Relaxed structures from a DFT study of WHCl5 adsorbed on W(110)

They can include metastable forms and reference structures, such as a clean host or a free molecule. Learned potentials proposed many of the starting structures, and made any amorphous part.

A slab (Cl5HW65), relaxed in rev-vdW-DF2 with the first 32 atoms held:
71
Lattice="10.9878 0 0 -3.6626 10.3594 0 0 0 25" pbc="T T F"
W 0 0 6
W 2.747 0 6
W 5.494 0 6
W 8.241 0 6
W -0.916 2.59 6
W 1.831 2.59 6
W 4.578 2.59 6
W 7.325 2.59 6
W -1.831 5.18 6
W 0.916 5.18 6
W 3.663 5.18 6
W 6.41 5.18 6
W -2.747 7.769 6
W 0 7.769 6
W 2.747 7.769 6
W 5.494 7.769 6
W 0.916 1.295 8.243
W 3.663 1.295 8.243
W 6.41 1.295 8.243
W 9.156 1.295 8.243
W 0 3.885 8.243
W 2.747 3.885 8.243
W 5.494 3.885 8.243
W 8.241 3.885 8.243
W -0.916 6.475 8.243
W 1.831 6.475 8.243
W 4.578 6.475 8.243
W 7.325 6.475 8.243
W -1.831 9.064 8.243
W 0.916 9.064 8.243
W 3.663 9.064 8.243
W 6.41 9.064 8.243
W 5.473 0.007 10.506
W 8.219 0.016 10.492
W 1.844 2.571 10.496
W 4.58 2.598 10.508
W 7.308 2.609 10.501
W 10.068 2.59 10.484
W -1.813 5.179 10.479
W 0.939 5.168 10.482
W 3.69 5.165 10.505
W 6.428 5.202 10.464
W 0.002 7.759 10.488
W 2.748 7.769 10.485
W 5.486 7.786 10.483
W 8.228 7.763 10.482
W -0.938 10.323 10.451
W 7.315 10.357 10.491
W 0.846 1.298 12.638
W 0.001 3.875 12.646
W 8.301 3.914 12.645
W -0.892 6.45 12.641
W 1.837 6.463 12.641
W 4.591 6.543 12.638
W 7.357 6.525 12.611
W 3.564 1.156 12.706
W 9.135 1.308 12.652
W 5.645 4.033 12.748
W 0.961 8.974 12.661
W -1.867 9.065 12.672
W 3.654 9.073 12.65
W 6.407 9.096 12.661
W 6.384 1.323 12.769
W 2.705 3.892 12.751
H 4.232 2.899 13.229
Cl -0.338 9.736 14.63
W 4.464 2.356 14.938
Cl 6.486 1.056 15.214
Cl 2.541 3.875 15.228
Cl 5.776 4.352 15.2
Cl 3.963 1.633 17.092

A slab (Cl5HW65), relaxed in rev-vdW-DF2 with the first 32 atoms held:
71
Lattice="10.9878 0 0 -3.6626 10.3594 0 0 0 25" pbc="T T F"
W 0 0 6
W 2.747 0 6
W 5.494 0 6
W 8.241 0 6
W -0.916 2.59 6
W 1.831 2.59 6
W 4.578 2.59 6
W 7.325 2.59 6
W -1.831 5.18 6
W 0.916 5.18 6
W 3.663 5.18 6
W 6.41 5.18 6
W -2.747 7.769 6
W 0 7.769 6
W 2.747 7.769 6
W 5.494 7.769 6
W 0.916 1.295 8.243
W 3.663 1.295 8.243
W 6.41 1.295 8.243
W 9.156 1.295 8.243
W 0 3.885 8.243
W 2.747 3.885 8.243
W 5.494 3.885 8.243
W 8.241 3.885 8.243
W -0.916 6.475 8.243
W 1.831 6.475 8.243
W 4.578 6.475 8.243
W 7.325 6.475 8.243
W -1.831 9.064 8.243
W 0.916 9.064 8.243
W 3.663 9.064 8.243
W 6.41 9.064 8.243
W 2.747 0.003 10.487
W 5.486 0.006 10.487
W 10.966 -0.001 10.501
W -0.9 2.584 10.506
W 1.836 2.607 10.469
W 4.584 2.586 10.482
W 7.326 2.594 10.488
W -1.815 5.169 10.501
W 0.913 5.185 10.483
W 3.668 5.186 10.486
W 6.419 5.177 10.486
W -0.005 7.772 10.48
W 2.742 7.765 10.495
W 5.498 7.765 10.488
W 8.231 7.777 10.499
W 4.574 10.344 10.478
W 9.103 1.31 12.648
W 2.772 3.916 12.613
W 5.472 3.895 12.649
W -0.914 6.47 12.648
W 1.825 6.489 12.641
W -1.79 9.02 12.626
W 3.643 9.046 12.631
W 1.029 1.341 12.695
W 3.704 1.291 12.686
W 6.362 1.287 12.658
W 8.173 3.91 12.684
W 4.578 6.474 12.651
W 7.316 6.458 12.655
W 0.916 9.06 12.657
W 0.023 3.898 12.777
W 6.397 9.012 12.775
H 10.58 0.47 13.499
Cl 8.111 2.253 14.813
W -0.45 1.624 14.941
Cl 1.984 1.147 15.059
Cl 0.039 3.976 15.211
Cl 6.362 9.464 15.274
Cl -0.572 1.627 17.302

A slab (Cl5HW65, net moment 0.4 μB), relaxed in rev-vdW-DF2 with the first 32 atoms held:
71
Lattice="10.9878 0 0 -3.6626 10.3594 0 0 0 25" pbc="T T F"
W 0 0 6
W 2.747 0 6
W 5.494 0 6
W 8.241 0 6
W -0.916 2.59 6
W 1.831 2.59 6
W 4.578 2.59 6
W 7.325 2.59 6
W -1.831 5.18 6
W 0.916 5.18 6
W 3.663 5.18 6
W 6.41 5.18 6
W -2.747 7.769 6
W 0 7.769 6
W 2.747 7.769 6
W 5.494 7.769 6
W 0.916 1.295 8.243
W 3.663 1.295 8.243
W 6.41 1.295 8.243
W 9.156 1.295 8.243
W 0 3.885 8.243
W 2.747 3.885 8.243
W 5.494 3.885 8.243
W 8.241 3.885 8.243
W -0.916 6.475 8.243
W 1.831 6.475 8.243
W 4.578 6.475 8.243
W 7.325 6.475 8.243
W -1.831 9.064 8.243
W 0.916 9.064 8.243
W 3.663 9.064 8.243
W 6.41 9.064 8.243
W 2.76 0.03 10.478
W 5.491 0.003 10.495
W -0.901 2.58 10.491
W 1.837 2.598 10.494
W 4.584 2.603 10.483
W 7.33 2.586 10.479
W 0.904 5.191 10.494
W 3.656 5.184 10.495
W 6.399 5.17 10.483
W 9.153 5.182 10.495
W 8.216 7.747 10.478
W 0.016 7.758 10.476
W 2.732 7.777 10.494
W 5.488 7.762 10.494
W 4.592 10.348 10.491
W -3.65 10.35 10.496
W 6.432 1.307 12.638
W 9.127 1.316 12.633
W -0.021 3.913 12.65
W 2.749 3.894 12.645
W 5.486 3.89 12.646
W 8.237 3.86 12.638
W 4.571 6.469 12.645
W -1.744 9.003 12.559
W 3.629 9.075 12.65
W 3.682 1.327 12.69
W -0.902 6.437 12.722
W 7.301 6.445 12.69
W 1.805 6.493 12.669
W 0.956 9.064 12.722
W 0.915 1.382 12.766
W 6.327 9.036 12.766
H -3.213 10.041 13.402
Cl -2.299 6.853 14.826
Cl 0.099 10.244 14.827
W -2.464 9.512 14.998
Cl 0.925 1.506 15.313
Cl 6.214 8.985 15.313
Cl -1.719 8.985 17.146

A slab (Cl5HW65), relaxed in rev-vdW-DF2 with the first 32 atoms held:
71
Lattice="10.9878 0 0 -3.6626 10.3594 0 0 0 25" pbc="T T F"
W 0 0 6
W 2.747 0 6
W 5.494 0 6
W 8.241 0 6
W -0.916 2.59 6
W 1.831 2.59 6
W 4.578 2.59 6
W 7.325 2.59 6
W -1.831 5.18 6
W 0.916 5.18 6
W 3.663 5.18 6
W 6.41 5.18 6
W -2.747 7.769 6
W 0 7.769 6
W 2.747 7.769 6
W 5.494 7.769 6
W 0.916 1.295 8.243
W 3.663 1.295 8.243
W 6.41 1.295 8.243
W 9.156 1.295 8.243
W 0 3.885 8.243
W 2.747 3.885 8.243
W 5.494 3.885 8.243
W 8.241 3.885 8.243
W -0.916 6.475 8.243
W 1.831 6.475 8.243
W 4.578 6.475 8.243
W 7.325 6.475 8.243
W -1.831 9.064 8.243
W 0.916 9.064 8.243
W 3.663 9.064 8.243
W 6.41 9.064 8.243
W 5.491 0.003 10.482
W 10.974 -0.001 10.511
W -0.902 2.588 10.506
W 1.836 2.61 10.466
W 4.584 2.588 10.48
W 7.323 2.596 10.485
W -1.815 5.17 10.504
W 0.912 5.184 10.486
W 3.668 5.186 10.488
W 6.42 5.175 10.487
W -0.01 7.774 10.487
W 2.742 7.763 10.492
W 5.498 7.763 10.485
W 8.233 7.777 10.505
W 4.574 10.343 10.473
W -0.915 10.355 10.491
W 9.075 1.317 12.644
W 2.769 3.905 12.62
W 1.827 6.482 12.646
W 4.574 6.462 12.645
W 3.636 9.045 12.629
W 1.013 1.349 12.673
W 3.718 1.304 12.659
W 6.363 1.285 12.657
W 5.471 3.889 12.654
W 8.176 3.909 12.687
W -0.911 6.478 12.654
W 7.318 6.457 12.655
W -1.758 9.037 12.683
W 0.937 9.062 12.658
W 0.023 3.893 12.787
W 6.38 8.984 12.76
H 10.553 0.405 13.41
Cl 8.168 2.259 14.837
Cl 1.915 0.48 14.87
W -0.458 1.426 14.927
Cl 0.145 3.781 15.215
Cl 6.223 9.351 15.245
Cl -0.457 1.45 17.289
